Relaxed structures from a DFT study of an N vacancy near the interface of Al2O3 on GaN(0001)

They can include metastable forms and reference structures, such as a clean host or a free molecule. Learned potentials proposed many of the starting structures, and made any amorphous part.

A periodic cell (Al52Ga75H4N74O79, charge -1), relaxed in r2SCAN:
284
Lattice="11.4785 0 0 -0.4415 11.47 0 -0.3313 -0.3754 23.6772" pbc="T T T"
N 0.815 10.067 0.041
N 2.545 4.003 0.09
N 10.964 4.779 0.13
N 7.859 5.426 0.08
N 6.551 0.169 0.231
N 0.396 1.657 0.175
N 4.753 6.265 0.171
N 6.972 8.537 0.151
N 3.918 9.362 0.196
N 1.691 7.055 0.261
N 10.049 7.79 0.313
N 9.188 10.844 0.269
Ga 5.205 1.514 0.728
Ga 2.193 2.19 0.719
Ga 10.524 2.974 0.728
Ga 8.334 0.699 0.812
Ga 7.508 3.582 0.755
Ga 4.346 4.465 0.768
Ga 1.231 5.236 0.818
Ga 6.566 6.723 0.793
Ga 3.486 7.572 0.831
Ga 0.341 8.341 0.85
Ga 5.684 9.827 0.836
Ga 2.564 10.632 0.759
Ga 10.987 11.322 0.795
Ga 9.551 5.957 0.854
Ga 8.693 9.058 0.894
N 8.305 0.654 2.741
N 5.247 1.592 2.711
N 2.119 2.217 2.682
N 10.535 2.964 2.68
N 4.244 4.55 2.713
N 6.475 6.867 2.735
N 2.55 10.67 2.72
N 10.961 11.374 2.734
N 1.182 5.281 2.756
N 9.473 5.951 2.8
N 3.399 7.605 2.765
N 0.316 8.329 2.783
N 8.717 9.088 2.814
N 5.634 9.909 2.769
Ga 8.634 2.563 3.092
Ga 6.514 0.252 3.358
Ga 3.48 1.004 3.353
Ga 0.353 1.699 3.351
Ga 5.76 3.492 3.421
Ga 2.521 3.998 3.365
Ga 10.882 4.744 3.38
Ga 4.727 6.318 3.364
Ga 1.645 7.055 3.402
Ga 10.001 7.759 3.399
Ga 6.939 8.61 3.41
Ga 3.864 9.392 3.377
Ga 0.796 10.12 3.401
Ga 9.185 10.886 3.392
Ga 7.584 5.4 3.46
N 8.69 2.521 5.206
N 6.5 0.211 5.315
N 3.409 0.958 5.313
N 0.328 1.71 5.313
N 2.516 4.006 5.33
N 10.918 4.768 5.34
N 4.734 6.319 5.329
N 3.853 9.38 5.332
N 0.773 10.121 5.348
N 9.172 10.903 5.343
N 5.601 3.247 5.386
N 7.829 5.57 5.413
N 1.644 7.058 5.353
N 10.045 7.826 5.35
N 6.947 8.619 5.359
Ga 8.275 0.737 5.907
Ga 10.454 2.976 5.922
Ga 11.376 -0.066 5.984
Ga 5.168 1.47 5.959
Ga 2.083 2.222 5.971
Ga 7.388 3.763 5.957
Ga 4.285 4.53 5.952
Ga 1.196 5.273 5.986
Ga 9.594 6.046 5.979
Ga 6.502 6.834 5.98
Ga 3.41 7.592 5.958
Ga 0.325 8.339 5.984
Ga 8.728 9.115 5.973
Ga 5.622 9.904 5.958
Ga 2.531 10.652 5.972
N -0.088 -0.082 7.945
N 8.28 0.695 7.888
N 5.156 1.462 7.914
N 2.079 2.216 7.939
N 10.493 2.963 7.913
N 7.402 3.752 7.921
N 4.29 4.536 7.898
N 9.599 6.04 7.937
N 6.515 6.841 7.927
N 3.405 7.595 7.912
N 0.33 8.33 7.944
N 8.749 9.108 7.929
N 5.617 9.903 7.912
N 2.517 10.646 7.926
N 1.198 5.274 7.965
Ga 6.504 0.224 8.549
Ga 8.722 2.466 8.538
Ga 5.618 3.25 8.502
Ga 2.551 3.994 8.546
Ga 4.745 6.322 8.504
Ga 6.962 8.64 8.522
Ga 3.849 9.384 8.541
Ga 3.406 0.947 8.585
Ga 0.326 1.687 8.61
Ga 10.886 4.754 8.569
Ga 7.827 5.545 8.552
Ga 1.657 7.071 8.575
Ga 10.051 7.806 8.588
Ga 0.775 10.099 8.607
Ga 9.175 10.902 8.562
N 5.616 3.267 10.438
N 4.763 6.335 10.428
N 6.478 0.264 10.505
N 3.385 0.938 10.544
N 8.728 2.463 10.481
N 2.585 3.986 10.511
N 7.8 5.546 10.523
N 10.058 7.767 10.546
N 6.977 8.682 10.457
N 3.842 9.389 10.486
N 9.204 10.9 10.518
N 0.331 1.647 10.619
N 10.862 4.75 10.554
N 1.683 7.041 10.566
N 0.791 10.031 10.576
Ga 7.379 3.731 11.047
Ga 1.208 5.226 11.001
Ga 10.463 2.937 11.14
Ga 4.362 4.568 11.073
Ga 6.499 6.882 11.066
Ga 3.474 7.602 11.093
Ga 8.762 9.124 11.091
Ga 5.622 9.939 11.062
Ga 8.27 0.681 11.175
Ga 5.134 1.534 11.168
Ga 2.107 2.224 11.198
Ga 2.526 10.625 11.204
Ga 9.523 6.028 11.266
Ga 0.327 8.25 11.252
Ga -0.523 11.281 11.288
H 8.307 0.623 12.709
O 1.094 5.031 12.835
O 6.574 7.388 12.836
O 7.309 3.376 12.876
O 4.755 4.781 12.923
O 3.868 7.521 12.897
O 9.066 8.967 12.923
O 5.331 10.004 12.883
O 4.782 1.939 12.952
O 1.831 2.456 13.043
O 10.39 3.003 13.082
O 9.028 6.133 13.134
O -0.256 10.704 13.086
O 2.552 10.84 13.093
O 0.221 7.858 13.168
Al 5.599 3.312 13.748
Al 8.134 7.672 13.656
Al 0.507 3.588 13.79
Al 5.291 8.389 13.808
Al 8.72 2.901 13.882
Al 4.019 6.076 13.918
Al 0.832 6.378 13.937
Al 4.161 10.9 13.942
Al 10.565 9.199 14.065
Al 1.127 11.142 14.294
Al 2.847 2.4 14.519
O 8.649 1.329 14.75
O -0.293 5.232 14.828
O 2.419 6.196 14.765
Al 9.336 5.734 14.911
O 6.966 8.618 14.855
O 5.529 0.472 15.017
O 4.123 3.589 15.005
O 4.248 9.424 14.978
O 0.409 0.792 15.146
O 5.079 6.86 15.062
O 9.653 7.621 15.101
O 3.04 0.748 15.223
O 6.652 2.974 15.229
O 8.978 4.012 15.184
O 0.718 9.639 15.234
O 9.443 10.238 15.218
Al 10.141 0.496 15.357
O 1.359 3.146 15.36
Al 7.021 1.171 15.595
O 7.525 5.934 15.646
Al 7.963 9.632 15.947
Al 6.502 7.311 16.124
Al 7.467 4.215 16.296
Al 4.496 0.838 16.509
Al 2.416 6.478 16.517
Al 0.628 1.952 16.626
Al -0.169 5.041 16.633
O 7.251 11.086 16.555
Al 4.353 3.954 16.733
Al 4.071 9.15 16.668
O 10.328 1.406 16.842
O 2.581 8.207 16.841
O 0.749 6.454 16.927
Al 0.989 9.123 16.893
O 9.724 5.818 16.958
Al 9.631 7.603 17.019
O 7.976 8.258 17.079
O 6.151 1.434 17.214
O 3.82 2.363 17.298
O 5.333 8.048 17.349
O 5.932 4.517 17.375
O 3.243 5.208 17.414
O 10.787 8.887 17.431
O -0.035 3.522 17.501
O 3.984 10.748 17.462
O 8.514 3.809 17.774
Al 9.587 2.456 18.019
Al 7.154 0.361 18.081
O 1.497 1.355 18.092
O 1.58 9.852 18.477
O 8.507 1.183 18.745
Al 9.068 5.352 18.704
Al 3.35 2.328 19.004
O 9.712 7.221 19.004
Al 5.084 7.669 19.068
Al 10.28 9.268 19.122
Al 1.546 -0.028 19.21
Al 5.908 4.637 19.21
O 2.144 3.661 19.334
O 8.688 10.095 19.303
O 5.92 10.781 19.253
O -0.61 10.984 19.313
Al 0.32 3.456 19.391
O 10.729 4.955 19.425
Al 2.942 5.306 19.379
O 4.659 6.004 19.417
O 3.761 8.807 19.415
Al 4.101 10.648 19.367
O 10.579 2.176 19.503
O 1.698 6.631 19.462
Al 9.879 0.465 19.637
O 3.407 0.603 19.599
O 4.824 3.274 19.678
O 7.547 5.2 19.708
Al 1.962 8.435 19.651
Al -0.175 6.653 19.814
O 6.518 8.072 19.933
Al 7.131 9.667 19.859
O 0.141 8.484 20.07
O 1.601 -0.289 21.148
O 9.341 0.568 21.349
O 6.76 2.095 21.3
O 0.553 3.622 21.31
O 3.058 5.123 21.3
O 3.99 10.614 21.326
O 5.814 4.772 21.534
O 2.06 8.64 21.47
O 3.425 2.283 21.556
Al 5.276 2.939 21.595
O 8.989 3.853 21.554
O 10.799 6.302 21.552
O 7.268 9.73 21.625
Al 3.185 0.453 21.706
Al 7.612 5.094 21.684
O 8.027 6.884 21.75
O 4.839 7.637 21.736
O 10.043 9.22 21.728
Al 8.395 2.099 21.813
Al 0.495 9.574 21.773
Al 2.25 3.638 21.889
Al 10.623 4.51 21.937
Al 6.645 8.048 21.897
Al 4.484 5.891 21.996
Al 3.679 8.998 22.026
Al 8.791 10.448 22.134
Al 9.639 7.489 22.166
H 0.052 1.25 22.832
H 6.216 -0.221 22.887
H 1.353 6.706 22.918
N 8.534 1.977 23.648
N 3.135 0.513 23.673
N 5.318 2.868 23.668

A periodic cell (Al52Ga75H4N74O79, net moment 1 μB), relaxed in r2SCAN:
284
Lattice="11.4785 0 0 -0.4415 11.47 0 -0.3313 -0.3754 23.6772" pbc="T T T"
N 0.793 10.102 0.043
N 8.709 2.494 0.128
N 2.534 4.011 0.097
N 10.952 4.787 0.13
N 6.963 8.576 0.144
N 6.535 0.182 0.232
N 0.318 1.707 0.214
N 4.75 6.266 0.167
N 3.902 9.369 0.192
N 1.681 7.064 0.256
N 10.048 7.854 0.285
N 9.148 10.912 0.288
Ga 7.349 3.847 0.618
Ga 5.164 1.497 0.676
Ga 2.15 2.201 0.714
Ga 10.444 3.023 0.801
Ga 4.328 4.469 0.773
Ga 1.225 5.242 0.811
Ga 9.584 6.024 0.785
Ga 6.554 6.774 0.758
Ga 3.481 7.573 0.819
Ga 0.345 8.367 0.835
Ga 5.666 9.838 0.829
Ga 2.546 10.635 0.751
Ga 10.961 11.348 0.806
Ga 8.288 0.753 0.86
Ga 8.683 9.1 0.884
N 5.19 1.434 2.663
N 2.091 2.199 2.684
N 4.382 4.443 2.737
N 9.611 6.001 2.735
N 6.529 6.784 2.716
N 2.541 10.618 2.714
N 10.95 11.373 2.747
N 8.278 0.672 2.782
N 10.412 2.965 2.753
N 1.238 5.24 2.752
N 3.436 7.543 2.756
N 0.352 8.322 2.77
N 8.723 9.086 2.806
N 5.645 9.839 2.765
Ga 3.427 0.937 3.348
Ga 7.817 5.421 3.261
Ga 6.501 0.166 3.376
Ga 0.317 1.701 3.371
Ga 5.779 3.162 3.382
Ga 2.582 3.958 3.37
Ga 10.933 4.731 3.391
Ga 4.771 6.253 3.357
Ga 1.67 7.03 3.396
Ga 10.051 7.792 3.389
Ga 6.96 8.558 3.407
Ga 3.866 9.342 3.373
Ga 0.793 10.107 3.406
Ga 9.179 10.878 3.406
Ga 8.592 2.476 3.451
N 6.516 0.161 5.327
N 3.424 0.922 5.307
N 0.347 1.68 5.326
N 5.639 3.208 5.343
N 2.542 3.97 5.326
N 10.943 4.731 5.343
N 7.841 5.473 5.257
N 4.757 6.275 5.31
N 1.662 7.028 5.343
N 10.058 7.786 5.337
N 6.967 8.567 5.348
N 3.863 9.341 5.324
N 0.78 10.091 5.349
N 8.749 2.439 5.399
N 9.183 10.863 5.353
Ga 4.312 4.488 5.937
Ga 9.598 5.998 5.947
Ga 6.536 6.765 5.931
Ga 8.285 0.65 5.99
Ga 5.184 1.424 5.966
Ga 2.105 2.187 5.979
Ga 10.516 2.947 6
Ga 7.408 3.717 5.978
Ga 1.223 5.246 5.989
Ga 3.431 7.552 5.952
Ga 0.341 8.304 5.987
Ga 8.745 9.072 5.977
Ga 5.632 9.848 5.964
Ga 2.542 10.614 5.977
Ga 10.947 11.372 5.999
N 8.29 0.647 7.937
N 5.174 1.432 7.91
N 2.097 2.186 7.94
N 7.414 3.727 7.924
N 4.31 4.5 7.881
N 9.601 6.003 7.904
N 6.545 6.794 7.882
N 3.426 7.56 7.901
N 0.345 8.297 7.941
N 8.765 9.075 7.926
N 5.63 9.864 7.911
N 2.531 10.615 7.926
N -0.076 -0.109 7.955
N 10.523 2.938 7.959
N 1.215 5.247 7.961
Ga 5.631 3.22 8.512
Ga 2.568 3.966 8.547
Ga 4.771 6.289 8.488
Ga 6.977 8.597 8.513
Ga 3.861 9.349 8.542
Ga 6.508 0.184 8.571
Ga 3.421 0.916 8.591
Ga 0.351 1.654 8.638
Ga 8.738 2.435 8.551
Ga 10.902 4.738 8.582
Ga 7.842 5.516 8.565
Ga 1.677 7.042 8.575
Ga 10.063 7.769 8.581
Ga 0.789 10.068 8.615
Ga 9.195 10.862 8.588
N 5.629 3.243 10.439
N 4.782 6.314 10.411
N 6.988 8.654 10.446
N 6.484 0.24 10.517
N 3.397 0.915 10.546
N 8.74 2.439 10.49
N 2.599 3.966 10.508
N 7.814 5.524 10.527
N 10.069 7.74 10.537
N 3.852 9.365 10.483
N 9.217 10.875 10.532
N 0.346 1.625 10.633
N 10.874 4.736 10.558
N 1.697 7.02 10.56
N 0.801 10.009 10.58
Ga 1.224 5.207 11.005
Ga 10.476 2.919 11.145
Ga 7.392 3.709 11.051
Ga 4.376 4.551 11.068
Ga 6.51 6.859 11.075
Ga 3.489 7.577 11.088
Ga 8.773 9.097 11.091
Ga 5.632 9.91 11.064
Ga 8.279 0.656 11.187
Ga 5.142 1.513 11.179
Ga 2.122 2.204 11.207
Ga 2.537 10.601 11.21
Ga 9.535 6.011 11.279
Ga 0.338 8.227 11.251
Ga -0.511 11.261 11.301
H 8.314 0.598 12.72
O 1.108 5.029 12.838
O 6.582 7.383 12.838
O 7.318 3.366 12.877
O 4.778 4.783 12.91
O 3.879 7.503 12.891
O 9.075 8.96 12.921
O 5.334 9.992 12.879
O 4.778 1.945 12.954
O 1.835 2.452 13.044
O 10.399 3.004 13.084
O 9.034 6.132 13.138
O -0.248 10.708 13.097
O 2.558 10.834 13.094
O 0.226 7.855 13.162
Al 5.606 3.317 13.742
Al 8.14 7.673 13.664
Al 0.515 3.59 13.791
Al 5.292 8.38 13.808
Al 8.732 2.907 13.885
Al 4.028 6.062 13.921
Al 0.841 6.381 13.936
Al 4.168 10.894 13.939
Al 10.569 9.202 14.07
Al 1.134 11.142 14.305
Al 2.855 2.405 14.516
O 8.656 1.338 14.755
O -0.285 5.238 14.828
O 2.427 6.204 14.764
Al 9.344 5.741 14.916
O 6.964 8.625 14.855
O 5.539 0.47 15.01
O 4.117 3.619 14.989
O 4.248 9.422 14.975
O 5.081 6.857 15.065
O 9.653 7.631 15.103
O 0.421 0.789 15.174
O 3.049 0.751 15.217
O 6.646 2.985 15.228
O 8.976 4.022 15.184
O 0.715 9.631 15.234
O 9.441 10.25 15.216
Al 10.147 0.505 15.37
O 1.366 3.15 15.359
Al 7.025 1.181 15.589
O 7.53 5.949 15.652
Al 7.958 9.647 15.943
Al 6.5 7.324 16.128
Al 7.46 4.228 16.288
Al 4.501 0.848 16.495
Al 2.421 6.504 16.51
Al 0.63 1.981 16.631
Al -0.154 5.073 16.631
O 7.256 11.102 16.563
Al 4.343 3.977 16.72
Al 4.069 9.17 16.664
O 10.332 1.443 16.844
O 0.746 6.508 16.907
O 2.586 8.228 16.853
Al 0.977 9.113 16.893
O 9.733 5.834 16.955
Al 9.624 7.622 17.021
O 7.971 8.279 17.084
O 6.147 1.451 17.205
O 3.814 2.379 17.267
O 5.327 8.067 17.349
O 5.92 4.537 17.365
O 3.228 5.224 17.414
O 10.767 8.919 17.437
O -0.014 3.56 17.506
O 3.974 10.765 17.461
O 8.505 3.829 17.771
Al 9.567 2.471 18.024
Al 7.147 0.384 18.08
O 1.518 1.405 18.118
O 1.552 9.87 18.479
Al 9.064 5.374 18.685
O 8.495 1.205 18.761
Al 3.278 2.327 18.947
O 9.698 7.232 18.996
Al 5.064 7.694 19.064
Al 10.268 9.322 19.118
Al 1.53 -0.008 19.213
Al 5.883 4.654 19.192
O 2.127 3.69 19.341
O 5.901 10.818 19.255
O -0.633 11.039 19.316
Al 0.308 3.486 19.389
O 10.707 4.973 19.445
Al 2.924 5.33 19.375
O 4.642 6.028 19.418
O 3.741 8.829 19.428
O 8.678 10.14 19.359
Al 4.088 10.669 19.363
O 10.566 2.211 19.506
O 1.673 6.655 19.465
O 3.392 0.619 19.604
Al 9.859 0.521 19.687
O 4.794 3.285 19.657
O 7.532 5.232 19.686
Al 1.938 8.46 19.655
Al -0.198 6.678 19.817
O 6.486 8.121 19.937
Al 7.107 9.71 19.868
O 0.107 8.515 20.082
O 1.579 -0.263 21.144
O 6.725 2.098 21.333
O 0.54 3.638 21.318
O 3.045 5.141 21.304
O 3.975 10.634 21.331
O 9.317 0.655 21.423
Al 5.233 2.954 21.526
O 5.807 4.784 21.508
O 2.033 8.666 21.476
O 3.408 2.299 21.562
O 8.96 3.872 21.569
Al 7.61 5.173 21.605
O 10.781 6.328 21.559
O 7.234 9.786 21.637
Al 3.164 0.471 21.685
O 8.03 6.967 21.688
O 4.827 7.651 21.747
O 10.027 9.291 21.744
Al 0.472 9.611 21.772
Al 8.335 2.156 21.9
Al 2.237 3.653 21.884
Al 10.606 4.527 21.924
Al 6.629 8.093 21.884
Al 4.478 5.903 21.982
Al 3.66 9.013 22.015
Al 9.633 7.55 22.136
Al 8.758 10.5 22.148
H 6.243 -0.226 22.888
H -0.043 1.322 22.87
H 1.344 6.71 22.912
N 5.266 2.879 23.646
N 7.548 5.201 23.633
N 3.09 0.523 23.66

A periodic cell (Al52Ga75H4N74O79, charge +1), relaxed in r2SCAN:
284
Lattice="11.4785 0 0 -0.4415 11.47 0 -0.3313 -0.3754 23.6772" pbc="T T T"
N 0.786 10.094 0.046
N 8.738 2.463 0.096
N 2.522 4.011 0.093
N 10.946 4.794 0.126
N 7.856 5.507 0.058
N 6.533 0.177 0.24
N 0.323 1.699 0.202
N 4.744 6.268 0.178
N 6.96 8.552 0.163
N 3.901 9.372 0.196
N 1.679 7.069 0.258
N 10.034 7.833 0.305
N 9.145 10.901 0.293
Ga 7.327 3.732 0.381
Ga 5.146 1.474 0.688
Ga 2.149 2.2 0.713
Ga 10.471 3.025 0.778
Ga 4.298 4.483 0.768
Ga 1.22 5.251 0.808
Ga 9.578 6.006 0.816
Ga 6.542 6.755 0.787
Ga 3.475 7.582 0.824
Ga 0.336 8.363 0.841
Ga 5.664 9.827 0.835
Ga 2.538 10.631 0.752
Ga 10.961 11.344 0.805
Ga 8.289 0.738 0.856
Ga 8.679 9.091 0.895
N 5.203 1.468 2.676
N 2.102 2.212 2.682
N 10.466 2.99 2.729
N 4.338 4.488 2.727
N 1.233 5.266 2.75
N 6.541 6.755 2.745
N 2.543 10.636 2.717
N 10.948 11.386 2.746
N 8.275 0.739 2.784
N 9.592 6.001 2.765
N 3.439 7.566 2.762
N 0.346 8.333 2.776
N 8.717 9.107 2.816
N 5.652 9.853 2.771
Ga 6.507 0.186 3.384
Ga 3.428 0.951 3.358
Ga 0.34 1.705 3.373
Ga 8.696 2.526 3.415
Ga 5.681 3.231 3.364
Ga 2.555 3.978 3.377
Ga 10.947 4.757 3.405
Ga 7.837 5.462 3.403
Ga 4.76 6.281 3.377
Ga 1.672 7.051 3.406
Ga 10.049 7.812 3.405
Ga 6.961 8.565 3.422
Ga 3.867 9.364 3.384
Ga 0.793 10.12 3.412
Ga 9.176 10.904 3.411
N 6.518 0.183 5.325
N 3.425 0.943 5.31
N 0.344 1.7 5.324
N 5.654 3.23 5.31
N 2.544 3.988 5.328
N 7.848 5.512 5.337
N 4.758 6.294 5.322
N 1.663 7.046 5.349
N 10.059 7.81 5.347
N 3.865 9.361 5.33
N 8.736 2.478 5.354
N 10.945 4.753 5.351
N 6.965 8.587 5.356
N 0.781 10.112 5.352
N 9.18 10.889 5.352
Ga 4.314 4.507 5.944
Ga 11.389 -0.079 6.006
Ga 8.284 0.679 5.984
Ga 5.186 1.445 5.965
Ga 2.103 2.205 5.988
Ga 10.514 2.97 6.002
Ga 7.407 3.74 5.999
Ga 1.228 5.266 6.003
Ga 9.618 6.028 5.987
Ga 6.525 6.8 5.971
Ga 3.429 7.573 5.966
Ga 0.344 8.326 5.999
Ga 8.745 9.096 5.989
Ga 5.632 9.87 5.974
Ga 2.543 10.633 5.986
N 8.292 0.672 7.928
N 5.175 1.454 7.905
N 2.096 2.203 7.943
N 7.414 3.741 7.931
N 4.315 4.513 7.88
N 9.607 6.024 7.928
N 6.542 6.816 7.907
N 3.426 7.576 7.909
N 0.346 8.316 7.948
N 8.765 9.095 7.933
N 5.632 9.884 7.915
N 2.532 10.632 7.93
N -0.076 -0.092 7.957
N 10.518 2.954 7.954
N 1.218 5.263 7.968
Ga 5.631 3.235 8.526
Ga 4.767 6.304 8.503
Ga 6.978 8.62 8.53
Ga 6.51 0.205 8.572
Ga 3.422 0.934 8.596
Ga 0.35 1.671 8.644
Ga 8.739 2.451 8.565
Ga 2.571 3.98 8.556
Ga 10.906 4.752 8.595
Ga 7.843 5.534 8.579
Ga 1.677 7.06 8.588
Ga 10.066 7.793 8.599
Ga 3.862 9.366 8.553
Ga 0.79 10.087 8.624
Ga 9.194 10.882 8.594
N 5.631 3.256 10.447
N 4.78 6.325 10.421
N 6.486 0.254 10.516
N 3.399 0.929 10.547
N 8.741 2.454 10.496
N 2.601 3.978 10.513
N 7.814 5.537 10.534
N 10.07 7.758 10.549
N 6.989 8.669 10.458
N 3.853 9.379 10.489
N 9.216 10.891 10.537
N 0.347 1.639 10.636
N 10.877 4.748 10.565
N 1.697 7.034 10.568
N 0.801 10.024 10.585
Ga 1.226 5.221 11.013
Ga 7.393 3.723 11.063
Ga 4.376 4.562 11.08
Ga 6.509 6.872 11.083
Ga 3.489 7.592 11.098
Ga 8.773 9.114 11.103
Ga 5.633 9.926 11.071
Ga 8.279 0.671 11.194
Ga 5.144 1.524 11.184
Ga 2.124 2.217 11.214
Ga 10.477 2.931 11.154
Ga 2.538 10.616 11.216
Ga 9.536 6.025 11.284
Ga 0.34 8.243 11.261
Ga -0.511 11.275 11.309
H 8.309 0.611 12.727
O 1.11 5.036 12.844
O 6.581 7.391 12.845
O 7.32 3.372 12.885
O 4.781 4.789 12.918
O 3.879 7.511 12.899
O 9.075 8.97 12.931
O 5.337 10 12.885
O 4.783 1.945 12.958
O 1.833 2.458 13.053
O 10.4 3.009 13.09
O 9.033 6.139 13.139
O -0.248 10.718 13.104
O 2.558 10.843 13.097
O 0.227 7.863 13.169
Al 5.606 3.319 13.746
Al 8.139 7.68 13.669
Al 0.513 3.598 13.797
Al 5.293 8.388 13.813
Al 8.734 2.906 13.89
Al 4.028 6.069 13.926
Al 0.843 6.388 13.94
Al 4.168 10.9 13.941
Al 10.572 9.209 14.075
Al 1.136 11.148 14.311
Al 2.849 2.408 14.526
O 8.66 1.34 14.768
O -0.286 5.244 14.83
O 2.427 6.206 14.771
Al 9.345 5.742 14.911
O 6.965 8.627 14.863
O 5.54 0.471 15.016
O 4.113 3.619 14.988
O 4.247 9.426 14.978
O 5.08 6.861 15.074
O 9.655 7.628 15.107
O 0.42 0.791 15.188
O 3.046 0.752 15.224
O 6.646 2.984 15.233
O 8.981 4.023 15.19
O 0.718 9.636 15.241
O 9.444 10.247 15.229
Al 10.147 0.503 15.381
O 1.359 3.156 15.372
Al 7.025 1.182 15.596
O 7.535 5.951 15.656
Al 7.958 9.648 15.95
Al 6.502 7.324 16.13
Al 7.465 4.229 16.283
Al 4.503 0.844 16.496
Al 2.421 6.498 16.517
Al 0.624 1.979 16.639
Al -0.155 5.062 16.63
O 7.257 11.102 16.571
Al 4.339 3.975 16.713
Al 4.07 9.165 16.666
O 10.331 1.426 16.868
O 0.751 6.485 16.927
O 2.587 8.222 16.863
Al 0.983 9.117 16.896
O 9.736 5.832 16.97
Al 9.626 7.618 17.012
O 7.975 8.279 17.092
O 6.143 1.449 17.214
O 3.81 2.377 17.262
O 5.917 4.54 17.351
O 3.231 5.219 17.425
O 5.33 8.066 17.359
O 10.777 8.902 17.442
O -0.03 3.553 17.52
O 3.975 10.761 17.468
O 8.498 3.826 17.778
Al 9.559 2.467 18.032
Al 7.141 0.377 18.085
O 1.523 1.413 18.138
O 1.56 9.867 18.487
Al 9.063 5.373 18.686
O 8.481 1.203 18.779
Al 3.236 2.309 18.922
O 9.695 7.232 19.016
Al 5.068 7.688 19.07
Al 10.265 9.302 19.117
Al 1.528 -0.018 19.222
Al 5.877 4.652 19.16
O 5.903 10.808 19.266
O -0.631 11.024 19.306
Al 0.297 3.478 19.397
O 2.119 3.688 19.354
Al 2.922 5.326 19.374
O 4.645 6.02 19.429
O 3.746 8.822 19.445
O 8.679 10.129 19.37
Al 4.086 10.664 19.363
O 10.555 2.201 19.52
O 10.694 4.965 19.475
O 1.672 6.65 19.479
O 3.389 0.616 19.613
O 4.794 3.283 19.649
Al 9.859 0.498 19.672
O 7.519 5.221 19.688
Al 1.941 8.454 19.66
Al -0.197 6.677 19.824
Al 7.107 9.693 19.873
O 6.494 8.099 19.951
O 0.11 8.515 20.091
O 1.571 -0.27 21.151
O 0.532 3.626 21.327
O 3.046 5.134 21.31
O 3.976 10.636 21.34
O 9.323 0.629 21.414
O 6.731 2.139 21.383
Al 5.203 2.956 21.477
O 5.801 4.776 21.547
O 2.034 8.66 21.483
O 3.406 2.297 21.568
O 8.956 3.872 21.576
Al 7.597 5.147 21.58
O 10.785 6.331 21.572
O 7.232 9.763 21.648
Al 3.16 0.466 21.682
O 8.014 6.917 21.738
O 4.825 7.648 21.759
O 10.018 9.264 21.759
Al 0.469 9.596 21.771
Al 8.374 2.133 21.852
Al 2.229 3.649 21.878
Al 10.607 4.535 21.914
Al 6.623 8.074 21.896
Al 4.471 5.904 21.989
Al 3.66 9.014 22.015
Al 8.758 10.478 22.149
Al 9.624 7.53 22.154
H 6.232 -0.234 22.896
H -0.025 1.306 22.857
H 1.345 6.723 22.915
N 3.083 0.519 23.664
N 5.22 2.859 23.663
